Relaxed point defects in AlLiZn6O8 (Pmn21)

Each is one defect in a periodic cell, named by the atoms that it adds and removes. Nearby atoms may have rearranged, and its site needn't be the most stable one. Unless it was free, the lattice is the bulk crystal's, which may come from another functional.

One Al vacancy (Al7Li8O64Zn48, charge -3), relaxed in r2SCAN+rVV10:
127
Lattice="6.3963 0 10.2331 -6.3963 0 10.2331 6.3963 -11.0045 0" pbc="T T T"
O 0.001 -0.903 1.73
O 1.602 -3.617 1.938
O 4.689 -9.284 1.982
O 3.208 -6.431 2.005
Li 6.398 -10.128 2.521
Zn 1.594 -1.749 2.521
Zn 4.796 -7.41 2.574
Zn 3.194 -4.562 2.558
O 3.204 -10.087 4.31
O 6.399 -10.255 4.5
O 1.602 -7.381 4.539
O 4.808 -7.392 4.541
O 0.001 -4.577 4.482
O 3.195 -4.556 4.534
O -1.459 -1.729 4.49
O 1.461 -1.728 4.49
Zn 4.8 -9.277 5.099
Zn 7.999 -9.277 5.098
Zn 3.207 -6.423 5.149
Zn 1.59 -3.591 5.113
Zn 4.794 -3.572 5.122
Al 0.001 -0.924 5.091
Li 3.199 -0.897 5.068
Zn 6.394 -6.435 5.168
O 0 -0.934 6.84
O 4.631 -9.267 7.04
O 8.166 -9.266 7.038
O -3.195 -0.735 7.016
O 3.194 -0.734 7.016
O 1.725 -9.27 7.104
O -0.002 -6.451 7.093
O 6.395 -6.481 7.133
O 3.209 -6.43 7.11
O -1.592 -3.615 7.053
O 1.59 -3.613 7.054
O 4.784 -3.631 7.104
Li 6.393 -10.125 7.595
Zn 4.779 -1.717 7.612
Al 3.199 -10.103 7.665
Al 9.597 -10.103 7.664
Zn 1.606 -7.399 7.696
Zn 3.162 -4.551 7.717
Zn 6.396 -4.581 7.697
Zn -0.001 -4.547 7.692
Zn 7.996 -7.451 7.754
Zn 4.794 -7.45 7.754
Zn -1.554 -1.694 7.773
Zn 1.551 -1.691 7.778
O 3.169 -10.074 9.427
O 9.627 -10.075 9.425
O 6.399 -9.953 9.37
O 0.002 -10.241 9.62
O -1.867 -1.834 9.592
O 1.875 -1.837 9.594
O -4.958 -1.725 9.599
O 4.962 -1.726 9.597
O -1.572 -7.397 9.665
O 1.569 -7.396 9.667
O 4.767 -7.408 9.702
O 8.023 -7.408 9.702
O -3.19 -4.611 9.672
O 0.001 -4.587 9.653
O 3.195 -4.612 9.673
O 6.398 -4.591 9.669
Zn 4.866 -9.414 10.234
Zn 7.93 -9.414 10.232
Zn 1.6 -9.27 10.228
Zn 11.196 -9.271 10.227
Zn 6.394 -6.484 10.219
Zn 4.765 -3.586 10.18
Zn 8.032 -3.586 10.18
Zn -1.566 -3.534 10.238
Zn 1.57 -3.538 10.237
Li -3.246 -0.873 10.2
Li 3.251 -0.873 10.2
Al 6.397 -0.908 10.193
Zn 3.19 -6.455 10.264
Zn 9.6 -6.454 10.262
Zn -0.002 -6.41 10.265
O 1.711 -9.283 12.216
O 4.633 -9.26 12.206
O 8.163 -9.263 12.205
O -0.002 -6.452 12.236
O 6.395 -6.471 12.214
O 3.184 -6.429 12.239
O -1.604 -3.639 12.226
O 1.601 -3.637 12.226
O 4.792 -3.618 12.172
O -3.243 -0.752 12.189
O 3.247 -0.752 12.19
O 0.001 -0.777 12.443
Zn 6.396 -4.583 12.742
Zn -1.571 -1.709 12.655
Zn 1.574 -1.707 12.653
Al 3.194 -10.102 12.776
Al 9.602 -10.102 12.778
Li 6.397 -10.046 12.789
Zn 1.596 -7.41 12.807
Zn 4.784 -7.41 12.79
Zn 8.005 -7.414 12.789
Zn -0.001 -4.556 12.825
Zn 3.197 -4.561 12.792
Zn 4.806 -1.75 12.755
O 3.197 -10.087 14.541
O 6.397 -10.177 14.824
O 1.584 -7.391 14.774
O 4.79 -7.379 14.773
O -0.001 -4.586 14.8
O 3.201 -4.555 14.768
O -1.515 -1.732 14.769
O 1.516 -1.731 14.77
Al 0 -0.908 15.218
Zn 4.808 -3.593 15.345
Li 3.199 -0.898 15.301
Zn 4.779 -9.261 15.364
Zn 8.017 -9.263 15.364
Zn 3.184 -6.423 15.382
Zn 6.395 -6.421 15.353
Zn 1.601 -3.572 15.355
O 0.001 -0.929 17.033
O 4.675 -9.27 17.337
O 3.183 -6.429 17.343
O 1.611 -3.631 17.337
Li 6.397 -10.143 17.835
Zn 1.617 -1.718 17.848
Zn 4.786 -7.398 17.928
Zn 3.232 -4.551 17.949

One interstitial O atom (Al8Li8O65Zn48, charge -2), relaxed in r2SCAN+rVV10:
129
Lattice="6.3963 0 10.2331 -6.3963 0 10.2331 6.3963 -11.0045 0" pbc="T T T"
O 0.002 -0.887 1.765
O 3.217 -6.453 1.965
O 1.606 -3.604 2.001
O 4.446 -9.359 2.069
Li 6.4 -9.915 2.366
Zn 4.941 -7.469 2.422
Zn 3.21 -4.605 2.552
Zn 1.599 -1.701 2.556
O 6.4 -10.234 4.529
O 1.597 -7.397 4.502
O 4.811 -7.424 4.469
O -0.001 -4.562 4.516
O 3.193 -4.537 4.531
O -1.469 -1.716 4.544
O 1.473 -1.715 4.546
Zn 4.763 -9.287 5.05
Zn 3.236 -6.447 5.042
Zn 6.395 -6.438 5.026
Zn 8.036 -9.286 5.054
Zn 1.588 -3.594 5.125
Al 0.002 -0.89 5.109
Zn 4.764 -3.593 5.197
Li 3.208 -0.913 5.151
O 0.001 -0.911 6.881
O 6.394 -6.467 7.046
O -0.003 -6.446 7.014
O 3.227 -6.412 7.01
O 1.717 -9.281 7.083
O 4.645 -9.294 7.07
O 8.15 -9.294 7.073
O -1.595 -3.613 7.098
O 1.591 -3.614 7.099
O -3.202 -0.759 7.126
O 3.204 -0.759 7.127
O 4.778 -3.604 7.157
Li 6.397 -10.104 7.632
Zn 1.61 -7.383 7.619
Zn 4.789 -7.417 7.649
Al 3.176 -10.081 7.699
Al 9.62 -10.081 7.7
Zn 7.999 -7.417 7.651
Zn -0.003 -4.614 7.714
Zn 3.177 -4.597 7.699
Zn 6.396 -4.602 7.667
Zn -1.593 -1.736 7.688
Zn 1.596 -1.736 7.689
Zn 4.804 -1.723 7.725
O 3.157 -10.068 9.464
O 9.637 -10.068 9.465
O -1.689 -7.297 9.52
O 1.683 -7.298 9.518
O 6.398 -10.253 9.634
O 4.821 -7.411 9.629
O 7.969 -7.411 9.63
O 6.396 -4.59 9.65
O -0.002 -4.627 9.668
O -3.206 -4.526 9.662
O 3.203 -4.528 9.665
O -4.919 -1.741 9.691
O -1.463 -1.728 9.661
O 1.465 -1.728 9.662
O 4.92 -1.742 9.69
Zn 4.774 -9.286 10.237
Zn 8.021 -9.286 10.237
Zn 3.217 -6.428 10.231
Zn 6.395 -6.449 10.239
Zn 9.571 -6.425 10.232
Li -3.209 -0.866 10.238
Al 0.001 -0.908 10.243
Li 3.212 -0.866 10.238
Al 6.397 -0.906 10.229
Zn 1.5 -9.184 10.309
Zn 11.296 -9.182 10.309
Zn -1.572 -3.623 10.254
Zn 1.568 -3.624 10.253
Zn 4.806 -3.604 10.26
Zn 7.985 -3.604 10.262
Zn -0.004 -6.537 10.366
O 0.002 -8.302 11.322
O 0.002 -0.921 12.012
O 4.776 -9.332 12.228
O 8.016 -9.332 12.229
O 3.175 -6.456 12.197
O 6.394 -6.466 12.214
O -1.644 -3.561 12.216
O 1.64 -3.565 12.216
O 4.788 -3.605 12.233
O -3.147 -0.808 12.224
O 3.15 -0.808 12.224
O 1.951 -9.363 12.302
O -0.004 -6.117 12.413
Zn 1.449 -7.473 12.654
Li 6.396 -10.146 12.796
Zn 4.764 -7.439 12.758
Zn 8.025 -7.439 12.758
Zn 3.184 -4.606 12.782
Zn 6.395 -4.579 12.781
Zn -1.579 -1.739 12.838
Zn 1.582 -1.741 12.837
Zn 4.801 -1.702 12.788
Al 3.337 -10.166 12.858
Al 9.457 -10.164 12.855
Zn -0.002 -4.341 12.935
O 3.283 -10.168 14.627
O 9.514 -10.169 14.624
O 1.584 -7.424 14.701
O 4.795 -7.397 14.735
O 6.398 -10.267 14.771
O 3.202 -4.538 14.762
O -1.465 -1.732 14.81
O 1.467 -1.73 14.81
O 0.001 -4.509 14.905
Zn 3.157 -6.447 15.275
Zn 6.394 -6.429 15.293
Zn 4.828 -9.252 15.368
Zn 7.969 -9.253 15.367
Zn 1.633 -3.592 15.428
Zn 4.807 -3.594 15.356
Al 0.001 -0.916 15.383
Li 3.192 -0.913 15.383
O 0.002 -0.925 17.139
O 3.164 -6.413 17.244
O 4.681 -9.279 17.317
O 1.616 -3.603 17.388
Li 6.397 -10.108 17.888
Zn 4.781 -7.382 17.854
Zn 3.215 -4.597 17.93
Zn 1.595 -1.724 17.96
O 6.398 -10.333 19.751

One interstitial O atom (Al8Li8O65Zn48, charge -1, atomic moments summing to 0.9 μB), relaxed in r2SCAN+rVV10:
129
Lattice="6.3963 0 10.2331 -6.3963 0 10.2331 6.3963 -11.0045 0" pbc="T T T"
O 0.001 -0.893 1.781
O 4.497 -9.374 2.045
O 3.21 -6.458 1.965
O 1.605 -3.609 1.99
Li 6.396 -10.008 2.469
Zn 4.867 -7.474 2.479
Zn 3.2 -4.604 2.551
Zn 1.602 -1.717 2.562
O 6.398 -10.239 4.528
O 1.598 -7.403 4.515
O 4.81 -7.427 4.483
O 0 -4.566 4.519
O 3.197 -4.545 4.527
O -1.471 -1.719 4.546
O 1.473 -1.718 4.546
Zn 4.766 -9.293 5.08
Zn 8.028 -9.292 5.081
Zn 6.394 -6.452 5.068
Zn 3.226 -6.446 5.061
Zn 1.593 -3.598 5.121
Al 0.001 -0.899 5.113
Li 3.207 -0.914 5.142
Zn 4.78 -3.604 5.17
O 0.001 -0.906 6.883
O -0.003 -6.446 7.029
O 3.228 -6.414 7.026
O 1.716 -9.28 7.092
O 4.65 -9.291 7.082
O 8.144 -9.293 7.083
O 6.394 -6.465 7.061
O -1.601 -3.61 7.096
O 1.598 -3.61 7.095
O 4.79 -3.602 7.131
O -3.204 -0.756 7.123
O 3.206 -0.756 7.122
Li 6.397 -10.107 7.643
Zn 1.613 -7.383 7.619
Al 3.179 -10.082 7.699
Al 9.616 -10.083 7.699
Zn 4.79 -7.416 7.667
Zn 7.997 -7.418 7.667
Zn -0.001 -4.598 7.686
Zn 3.19 -4.585 7.684
Zn 6.396 -4.596 7.675
Zn -1.595 -1.732 7.681
Zn 1.597 -1.731 7.681
Zn 4.805 -1.726 7.714
O 3.163 -10.061 9.466
O 9.631 -10.062 9.466
O -1.677 -7.3 9.539
O 1.675 -7.3 9.536
O 0.002 -10.261 9.608
O 6.398 -10.253 9.639
O 4.82 -7.406 9.641
O 7.97 -7.405 9.641
O -0.002 -4.611 9.653
O 6.396 -4.58 9.651
O -3.212 -4.521 9.653
O 3.211 -4.521 9.653
O -4.927 -1.715 9.684
O -1.465 -1.722 9.656
O 1.467 -1.724 9.656
O 4.929 -1.716 9.683
Zn 4.786 -9.281 10.238
Zn 8.009 -9.281 10.238
Zn 3.227 -6.411 10.225
Zn 6.394 -6.438 10.245
Zn 9.563 -6.41 10.227
Zn -1.584 -3.607 10.234
Zn 1.582 -3.61 10.233
Li -3.206 -0.868 10.232
Al 0.001 -0.91 10.242
Li 3.208 -0.869 10.232
Al 6.397 -0.886 10.247
Zn 1.55 -9.173 10.3
Zn 11.245 -9.174 10.3
Zn -0.001 -6.482 10.288
Zn 4.81 -3.585 10.252
Zn 7.982 -3.585 10.252
O 0.001 -8.202 11.335
O 0.002 -0.931 12.011
O 4.752 -9.329 12.226
O 8.04 -9.328 12.227
O 3.181 -6.459 12.196
O 6.394 -6.466 12.219
O -1.632 -3.592 12.204
O 1.63 -3.596 12.204
O 4.79 -3.609 12.223
O -3.153 -0.812 12.221
O 3.154 -0.813 12.221
O 1.898 -9.374 12.278
O -0.003 -6.205 12.347
Zn 1.524 -7.475 12.712
Al 3.312 -10.166 12.841
Al 9.48 -10.166 12.841
Li 6.396 -10.146 12.792
Zn 4.776 -7.44 12.772
Zn 8.012 -7.44 12.774
Zn 3.197 -4.605 12.784
Zn 6.395 -4.579 12.785
Zn -1.58 -1.754 12.828
Zn 1.582 -1.757 12.829
Zn 4.796 -1.717 12.795
Zn -0.002 -4.391 12.882
O 3.26 -10.157 14.609
O 9.533 -10.157 14.609
O 1.584 -7.425 14.716
O 4.794 -7.403 14.746
O 6.397 -10.268 14.768
O 0.001 -4.549 14.834
O 3.199 -4.545 14.76
O -1.461 -1.738 14.801
O 1.463 -1.737 14.802
Zn 3.168 -6.446 15.295
Zn 6.394 -6.433 15.302
Zn 4.821 -9.264 15.368
Zn 7.974 -9.265 15.368
Zn 1.617 -3.603 15.404
Zn 4.803 -3.598 15.355
Al 0.001 -0.917 15.383
Li 3.192 -0.914 15.376
O 0.002 -0.906 17.145
O 4.681 -9.279 17.326
O 3.163 -6.416 17.26
O 1.605 -3.602 17.364
Li 6.397 -10.098 17.911
Zn 4.778 -7.382 17.854
Zn 3.204 -4.587 17.918
Zn 1.595 -1.727 17.948

One interstitial Al atom (Al9Li8O64Zn48, charge +3), loosely relaxed in r2SCAN+rVV10:
129
Lattice="6.3963 0 10.2331 -6.3963 0 10.2331 6.3963 -11.0045 0" pbc="T T T"
O 0.012 -0.885 1.719
O 4.681 -9.296 1.983
O 3.239 -6.456 2
O 1.604 -3.614 1.983
Li 6.377 -10.13 2.521
Zn 1.589 -1.734 2.531
Zn 4.829 -7.432 2.567
Zn 3.154 -4.606 2.589
O 3.189 -10.125 4.32
O 6.402 -10.272 4.473
O 4.779 -7.417 4.528
O -1.476 -1.764 4.498
O 1.469 -1.744 4.5
O 1.598 -7.418 4.58
O -0.014 -4.614 4.561
O 3.221 -4.585 4.56
Zn 4.801 -9.32 5.072
Zn 7.977 -9.284 5.085
Zn 1.599 -3.601 5.102
Zn 4.839 -3.627 5.069
Al -0.002 -0.936 5.079
Li 3.189 -0.911 5.058
Zn 3.187 -6.455 5.168
Zn 6.269 -6.536 5.318
O -0.004 -0.928 6.843
O 4.69 -9.305 7.046
O -1.642 -3.644 7.034
O 4.839 -3.643 7.03
O -3.202 -0.794 7.022
O 3.204 -0.782 7.032
O 1.736 -9.307 7.139
O 8.125 -9.305 7.058
O 1.604 -3.62 7.078
O 0.011 -6.485 7.201
O 3.206 -6.454 7.183
O 6.392 -6.475 7.215
Al 3.242 -10.144 7.613
Li 6.414 -10.141 7.622
Al 9.587 -10.128 7.642
Zn -0.016 -4.543 7.625
Zn 3.22 -4.539 7.617
Zn -1.598 -1.756 7.612
Zn 4.799 -1.751 7.611
Zn 1.6 -1.727 7.628
Zn 4.806 -7.487 7.72
Zn 8.006 -7.473 7.724
Zn 1.616 -7.449 7.652
Zn 6.416 -4.575 7.713
O 3.272 -10.139 9.384
O 9.588 -10.116 9.41
O 6.409 -10.246 9.61
O -0.016 -4.513 9.633
O 3.213 -4.485 9.629
O -4.929 -1.727 9.623
O -1.471 -1.71 9.589
O 1.474 -1.704 9.611
O 4.911 -1.724 9.591
O -1.605 -7.443 9.703
O 4.826 -7.423 9.694
O 7.999 -7.429 9.684
O -3.214 -4.576 9.669
O 6.417 -4.601 9.663
Zn 1.607 -9.513 9.996
O 1.607 -7.42 9.958
Zn -0.129 -6.336 10.064
Zn 3.348 -6.317 10.054
Zn 4.835 -9.31 10.237
Zn 8.007 -9.306 10.24
Zn 11.155 -9.332 10.247
Zn 4.865 -3.562 10.179
Zn -1.662 -3.543 10.172
Zn 1.597 -3.544 10.172
Li -3.182 -0.928 10.171
Al -0.003 -0.908 10.185
Li 3.197 -0.897 10.169
Al 6.377 -0.94 10.189
Zn 6.442 -6.447 10.268
Zn 9.57 -6.448 10.264
Zn 7.994 -3.59 10.253
Al 1.632 -7.515 11.772
O -0.013 -0.932 11.957
O 1.737 -9.211 12.092
O -3.236 -0.722 12.144
O 4.641 -9.257 12.196
O 8.127 -9.293 12.214
O 0.208 -6.538 12.221
O 3.012 -6.477 12.215
O 6.378 -6.477 12.241
O 1.606 -3.661 12.176
O -1.721 -3.565 12.15
O 4.904 -3.579 12.156
O 3.205 -0.77 12.167
Zn -0.131 -4.4 12.639
Zn 3.329 -4.432 12.64
Li 6.4 -10.118 12.749
Zn 1.597 -1.716 12.737
Al 3.181 -10.079 12.759
Al 9.593 -10.111 12.786
Zn 4.786 -7.416 12.821
Zn 8.01 -7.431 12.828
Zn 6.445 -4.605 12.828
Zn -1.643 -1.675 12.751
Zn 4.826 -1.691 12.764
Zn 1.592 -5.837 13.76
O 3.17 -10.093 14.514
O 0.093 -4.699 14.634
O 6.4 -10.267 14.732
O 3.118 -4.678 14.65
O -1.45 -1.767 14.712
O 1.472 -1.748 14.707
O 4.839 -7.424 14.776
O 1.597 -7.349 14.921
Zn 4.79 -9.327 15.32
Zn 7.992 -9.307 15.348
Zn 4.769 -3.632 15.304
Al 0.005 -0.932 15.305
Li 3.201 -0.917 15.285
Zn 6.418 -6.456 15.417
Zn 1.611 -3.545 15.384
Zn 3.328 -6.551 15.549
O 0.012 -0.945 17.068
O 4.663 -9.314 17.291
O 1.611 -3.636 17.305
O 3.221 -6.459 17.446
Li 6.361 -10.167 17.816
Zn 3.187 -4.583 17.948
Zn 1.6 -1.746 17.886
Zn 4.799 -7.496 17.959
O 6.341 -10.283 19.803

O in place of one Li atom (Al8Li7O65Zn48, charge +1), loosely relaxed in r2SCAN+rVV10:
128
Lattice="6.3963 0 10.2331 -6.3963 0 10.2331 6.3963 -11.0045 0" pbc="T T T"
O 4.604 -9.342 1.837
O -0.176 -0.728 1.783
O 3.223 -6.456 1.972
O 1.578 -3.551 1.984
O 5.872 -10.532 2.492
Zn 4.827 -7.418 2.546
Zn 3.185 -4.579 2.548
Zn 1.722 -1.735 2.623
O 3.222 -10.114 4.303
O 1.611 -7.4 4.524
O 4.81 -7.416 4.493
O 0.003 -4.574 4.53
O 3.198 -4.547 4.515
O 1.462 -1.719 4.534
O -1.466 -1.733 4.562
O 6.429 -10.24 4.658
Zn 4.805 -9.271 5.118
Zn 8.045 -9.25 5.077
Zn 3.217 -6.431 5.1
Zn 6.4 -6.443 5.116
Zn 1.6 -3.613 5.13
Zn 4.805 -3.601 5.117
Li 3.219 -0.88 5.101
Al 0.001 -0.927 5.155
O 0.002 -0.935 6.912
O 1.748 -9.282 7.079
O 4.676 -9.284 7.083
O 8.131 -9.273 7.069
O 0.007 -6.454 7.081
O 6.392 -6.456 7.085
O 3.214 -6.426 7.061
O -1.606 -3.617 7.118
O 1.607 -3.616 7.089
O 4.791 -3.609 7.092
O -3.196 -0.768 7.093
O 3.197 -0.765 7.07
Li 6.407 -10.114 7.634
Al 9.588 -10.098 7.644
Al 3.212 -10.097 7.673
Zn 1.618 -7.403 7.655
Zn 4.793 -7.41 7.68
Zn 7.996 -7.406 7.67
Zn 0.006 -4.583 7.681
Zn 3.2 -4.583 7.679
Zn 6.39 -4.585 7.677
Zn -1.603 -1.743 7.701
Zn 1.611 -1.747 7.684
Zn 4.789 -1.739 7.657
O 3.214 -10.099 9.435
O 9.58 -10.103 9.417
O 0.013 -10.18 9.597
O 6.403 -10.243 9.622
O -1.602 -7.354 9.631
O 1.602 -7.371 9.616
O 4.803 -7.392 9.648
O 7.993 -7.382 9.646
O -0.003 -4.57 9.647
O 3.201 -4.542 9.649
O 6.391 -4.568 9.651
O -3.216 -4.524 9.674
O -4.958 -1.683 9.713
O -1.475 -1.716 9.669
O 1.469 -1.725 9.653
O 4.92 -1.693 9.663
Zn 11.186 -9.231 10.069
Al 6.369 -0.825 10.128
Zn 4.806 -9.268 10.233
Zn 7.985 -9.26 10.203
Zn 1.636 -9.236 10.236
Zn 0.018 -6.426 10.225
Zn 3.2 -6.429 10.239
Zn 6.392 -6.432 10.237
Zn 9.583 -6.405 10.229
Zn -1.59 -3.591 10.237
Zn 1.594 -3.599 10.233
Zn 4.796 -3.591 10.22
Zn 7.97 -3.584 10.235
Li -3.188 -0.871 10.212
Al 0.002 -0.9 10.225
Li 3.171 -0.893 10.194
O 0.002 -0.903 11.996
O 1.899 -9.211 12.139
O 4.762 -9.293 12.216
O 8.142 -9.284 12.187
O 0.012 -6.475 12.196
O 3.222 -6.421 12.203
O 6.416 -6.446 12.211
O -1.611 -3.622 12.211
O 1.599 -3.63 12.204
O 4.805 -3.611 12.193
O -3.179 -0.751 12.192
O 3.163 -0.806 12.182
Al 9.537 -10.166 12.789
Al 3.266 -10.075 12.778
Li 6.417 -10.123 12.776
Zn 1.619 -7.429 12.789
Zn 4.803 -7.414 12.791
Zn 8 -7.415 12.794
Zn -0.004 -4.596 12.792
Zn 3.194 -4.587 12.796
Zn 6.397 -4.584 12.802
Zn 1.549 -1.773 12.802
Zn -1.577 -1.748 12.79
Zn 4.628 -1.84 12.891
O 3.236 -10.105 14.548
O 6.422 -10.246 14.763
O 1.606 -7.378 14.759
O 4.807 -7.385 14.767
O 0.001 -4.583 14.761
O 3.2 -4.529 14.766
O -1.46 -1.722 14.768
O 1.479 -1.724 14.778
Zn 4.824 -9.26 15.344
Zn 8.019 -9.271 15.345
Zn 3.204 -6.414 15.345
Zn 6.411 -6.439 15.347
Zn 1.589 -3.604 15.372
Zn 4.807 -3.623 15.395
Al 0.008 -0.907 15.359
Li 3.195 -0.897 15.362
O 0.001 -0.903 17.132
O 4.671 -9.276 17.328
O 3.189 -6.412 17.317
O 1.594 -3.597 17.349
Li 6.417 -10.086 17.835
Zn 4.787 -7.386 17.877
Zn 3.188 -4.567 17.928
Zn 1.602 -1.726 17.919

O in place of one Li atom (Al8Li7O65Zn48, charge -1), loosely relaxed in r2SCAN+rVV10:
128
Lattice="6.3963 0 10.2331 -6.3963 0 10.2331 6.3963 -11.0045 0" pbc="T T T"
O 0.19 -1.623 1.688
O -0.536 -0.231 1.732
O 4.465 -9.172 1.869
O 3.205 -6.433 1.973
O 1.675 -3.662 2.001
Zn 4.813 -7.439 2.563
Zn 3.246 -4.615 2.594
Zn 1.821 -1.815 2.696
O 3.185 -10.092 4.297
O 1.595 -7.374 4.524
O 4.805 -7.375 4.536
O 0.002 -4.546 4.529
O 3.209 -4.535 4.565
O -1.46 -1.706 4.554
O 1.502 -1.716 4.606
O 6.414 -10.222 4.698
Zn 4.801 -9.271 5.063
Zn 8.01 -9.258 5.083
Zn 3.203 -6.429 5.124
Zn 6.399 -6.434 5.142
Zn 4.811 -3.584 5.148
Al 0.011 -0.891 5.142
Li 3.217 -0.859 5.128
Zn 1.597 -3.607 5.163
O 0.004 -0.95 6.915
O 1.738 -9.269 7.064
O 4.663 -9.26 7.073
O 8.147 -9.26 7.087
O 0.001 -6.442 7.074
O 3.204 -6.414 7.092
O 6.399 -6.43 7.116
O -1.611 -3.61 7.101
O 1.614 -3.616 7.126
O 4.799 -3.594 7.112
O -3.194 -0.741 7.064
O 3.206 -0.745 7.085
Li 6.402 -10.108 7.591
Al 3.207 -10.077 7.657
Al 9.603 -10.079 7.67
Zn 1.603 -7.4 7.668
Zn 4.796 -7.406 7.685
Zn 8.002 -7.403 7.687
Zn -0.006 -4.571 7.688
Zn 3.215 -4.568 7.713
Zn 6.4 -4.554 7.718
Zn -1.612 -1.73 7.678
Zn 1.617 -1.73 7.686
Zn 4.808 -1.713 7.689
O 3.217 -10.075 9.42
O 9.597 -10.081 9.43
O 0.023 -10.217 9.531
O 6.403 -10.234 9.61
O -1.592 -7.37 9.624
O 1.598 -7.372 9.627
O -4.926 -1.651 9.618
O 4.915 -1.689 9.644
O 4.812 -7.37 9.659
O 7.988 -7.372 9.659
O -0.003 -4.567 9.654
O -3.213 -4.522 9.667
O 3.213 -4.53 9.68
O 6.405 -4.525 9.685
O -1.475 -1.711 9.653
O 1.469 -1.715 9.658
Zn 1.588 -9.267 10.222
Zn 4.807 -9.256 10.226
Zn 8.003 -9.259 10.229
Zn 11.234 -9.271 10.22
Zn 0.002 -6.434 10.238
Zn 9.604 -6.418 10.243
Zn -1.598 -3.585 10.244
Zn 1.596 -3.588 10.243
Li -3.203 -0.856 10.199
Al -0.002 -0.89 10.214
Li 3.198 -0.862 10.221
Zn 3.193 -6.424 10.25
Zn 6.402 -6.393 10.252
Zn 4.805 -3.542 10.283
Zn 7.997 -3.507 10.265
Al 6.371 -0.845 10.255
O -0.014 -0.894 11.981
O 1.889 -9.212 12.122
O 4.737 -9.28 12.209
O 8.036 -9.276 12.212
O 0.002 -6.457 12.209
O 3.191 -6.425 12.215
O 6.391 -6.412 12.224
O -1.589 -3.61 12.218
O 1.581 -3.617 12.215
O 3.088 -0.751 12.193
O -3.147 -0.749 12.194
O 4.733 -3.601 12.251
Al 3.246 -10.077 12.772
Li 6.391 -10.115 12.77
Al 9.532 -10.079 12.758
Zn 1.586 -7.448 12.793
Zn 4.794 -7.399 12.779
Zn 7.995 -7.397 12.776
Zn -0.001 -4.598 12.81
Zn 3.167 -4.588 12.816
Zn 6.39 -4.511 12.783
Zn 1.545 -1.75 12.796
Zn -1.565 -1.741 12.792
Zn 4.668 -1.707 12.844
O 3.222 -10.091 14.542
O 6.398 -10.237 14.754
O 1.599 -7.371 14.767
O 4.802 -7.375 14.759
O -0.001 -4.571 14.779
O 3.191 -4.529 14.791
O -1.469 -1.714 14.769
O 1.462 -1.717 14.773
Zn 8.002 -9.252 15.325
Zn 4.803 -9.249 15.335
Zn 6.397 -6.408 15.333
Al -0.002 -0.895 15.346
Li 3.198 -0.868 15.326
Zn 3.198 -6.416 15.352
Zn 1.587 -3.586 15.378
Zn 4.8 -3.581 15.362
O -0.006 -0.893 17.103
O 4.673 -9.27 17.307
O 3.195 -6.411 17.321
O 1.599 -3.586 17.343
Li 6.407 -10.094 17.844
Zn 4.793 -7.397 17.9
Zn 3.187 -4.561 17.932
Zn 1.595 -1.698 17.906
